Relaxed structures: F-43m ZnSe(110) on F-43m GaN(110)

2 cells of ZnSe(110) on 3 of GaN(110), with [001] along [1-1-2]; the film is strained by −2.4% and −2.4% in the plane and +2.0% along its normal. The learned potential PET-MAD placed the film on the substrate, for up to three pairs of terminations. DFT then relaxed up to 6 Å on each side of the interface, with the rest of the substrate held and the rest of the film rigid, and the same atoms of each slab alone.

The interface (36 Ga, 36 N, 20 Se and 20 Zn atoms), relaxed in r2SCAN+rVV10:
112
Lattice="3.1795 4.4965 0 -6.359 4.4965 0 0 0 51.2" pbc="T T F"
N -3.177 3.362 6.626
N 0.003 3.362 6.626
N -3.177 7.858 6.626
Ga -1.588 2.466 6.854
Ga 1.592 2.466 6.854
Ga -1.588 6.962 6.854
Ga 0.002 0.015 8.184
Ga -3.177 4.512 8.184
Ga 0.002 4.512 8.184
N -4.768 5.612 8.224
N -1.588 5.612 8.224
N 1.591 5.612 8.224
Ga -1.589 2.258 9.836
Ga 1.591 2.258 9.836
N -3.179 3.382 9.809
N 0.001 3.382 9.809
Ga -1.589 6.754 9.836
N -3.179 7.878 9.809
Ga 0 0 11.402
N -1.59 1.124 11.402
Ga -3.179 4.497 11.402
Ga 0 4.497 11.402
N -4.769 5.621 11.402
N -1.59 5.621 11.402
Ga -1.59 2.248 12.991
Ga 1.59 2.248 12.991
N -3.179 3.372 12.991
N 0 3.372 12.991
Ga -1.59 6.745 12.991
N -3.179 7.869 12.991
Ga 0 0 14.581
N -1.59 1.124 14.581
Ga -3.179 4.497 14.581
Ga 0 4.497 14.581
N -4.769 5.621 14.581
N -1.59 5.621 14.581
Ga -1.59 2.248 16.171
Ga 1.59 2.248 16.171
N -3.179 3.372 16.171
N 0 3.372 16.171
Ga -1.59 6.745 16.171
N -3.179 7.869 16.171
Ga 0 0 17.761
N -1.59 1.124 17.761
Ga -3.179 4.497 17.761
Ga 0 4.497 17.761
N -4.769 5.621 17.761
N -1.59 5.621 17.761
Ga 1.586 2.247 19.339
Ga -1.583 6.748 19.34
N -3.183 7.862 19.336
Ga -1.593 2.248 19.358
N -3.175 3.376 19.353
N -0.002 3.372 19.353
Ga -0.002 0.002 20.894
Ga -3.162 4.51 20.94
Ga -0.016 4.5 20.942
N -4.771 5.61 20.912
N -1.585 5.641 20.915
N 1.585 5.616 20.963
Ga 1.572 2.246 22.497
N -0.006 3.346 22.529
N -3.159 3.393 22.546
Ga -1.55 6.756 22.545
N -3.197 7.84 22.499
Ga -1.614 2.264 22.561
Ga -0.043 0.152 23.854
N -4.782 5.54 23.997
Ga -0.053 4.536 24.073
Ga -3.084 4.631 24.073
N -1.53 5.661 24.052
N 1.547 5.595 24.191
Zn -4.772 5.966 25.932
Zn -1.916 1.93 26.004
Se 0.1 3.217 26.232
Se -3.196 4.332 26.534
Zn -2.182 6.011 28.04
Se -3.027 8.292 27.963
Se 0.238 6.004 28.188
Zn 1.032 3.784 28.515
Zn -5.413 4.701 30.081
Se -3 4.958 30.146
Zn -2.254 2.693 30.205
Se 0.141 2.507 30.277
Zn 0.946 3.716 32.21
Zn -2.234 5.965 32.21
Se 0.176 6 32.211
Se -3.003 8.248 32.211
Zn -2.234 2.592 34.245
Se 0.176 2.628 34.245
Zn -5.413 4.84 34.245
Se -3.003 4.876 34.245
Zn 0.946 3.716 36.279
Zn -2.234 5.965 36.279
Se 0.176 6 36.28
Se -3.003 8.248 36.28
Zn -2.234 2.592 38.314
Se 0.176 2.628 38.315
Zn -5.413 4.84 38.314
Se -3.003 4.876 38.315
Zn 0.957 3.728 40.315
Zn -2.222 5.976 40.315
Se 0.192 6.018 40.371
Se -2.988 8.266 40.371
Se 0.174 2.625 42.341
Se -3.005 4.874 42.341
Zn -2.245 2.577 42.474
Zn -5.425 4.825 42.474
Zn 1.185 4.057 43.939
Zn -1.995 6.306 43.939
Se 0.258 6.118 44.598
Se -2.921 8.367 44.598

The strained slab of F-43m ZnSe(110) alone (20 Se and 20 Zn atoms), relaxed in r2SCAN+rVV10:
40
Lattice="3.1795 4.4965 0 -6.359 4.4965 0 0 0 32" pbc="T T F"
Se 0.26 2.748 6.664
Se -2.919 4.997 6.664
Zn -1.992 2.936 7.323
Zn -5.17 5.185 7.323
Zn 0.938 3.703 8.788
Zn -2.242 5.951 8.789
Se 0.177 5.999 8.922
Se -3.002 8.247 8.922
Zn -2.22 2.604 10.948
Se 0.194 2.646 10.892
Zn -5.399 4.853 10.947
Se -2.986 4.894 10.892
Zn 0.947 3.716 12.948
Zn -2.233 5.964 12.948
Se 0.177 6 12.949
Se -3.002 8.248 12.949
Zn -2.233 2.591 14.983
Se 0.177 2.627 14.983
Zn -5.412 4.84 14.983
Se -3.002 4.875 14.983
Zn 0.947 3.716 17.018
Zn -2.233 5.964 17.018
Se 0.177 6 17.018
Se -3.002 8.248 17.018
Zn -2.233 2.591 19.052
Se 0.177 2.627 19.053
Zn -5.412 4.84 19.052
Se -3.002 4.875 19.053
Zn 0.959 3.727 21.053
Zn -2.221 5.976 21.053
Se 0.193 6.017 21.109
Se -2.987 8.265 21.109
Se 0.175 2.625 23.079
Se -3.004 4.873 23.079
Zn -2.244 2.576 23.212
Zn -5.423 4.825 23.212
Zn 1.186 4.057 24.677
Zn -1.994 6.305 24.677
Se 0.259 6.118 25.336
Se -2.92 8.366 25.336
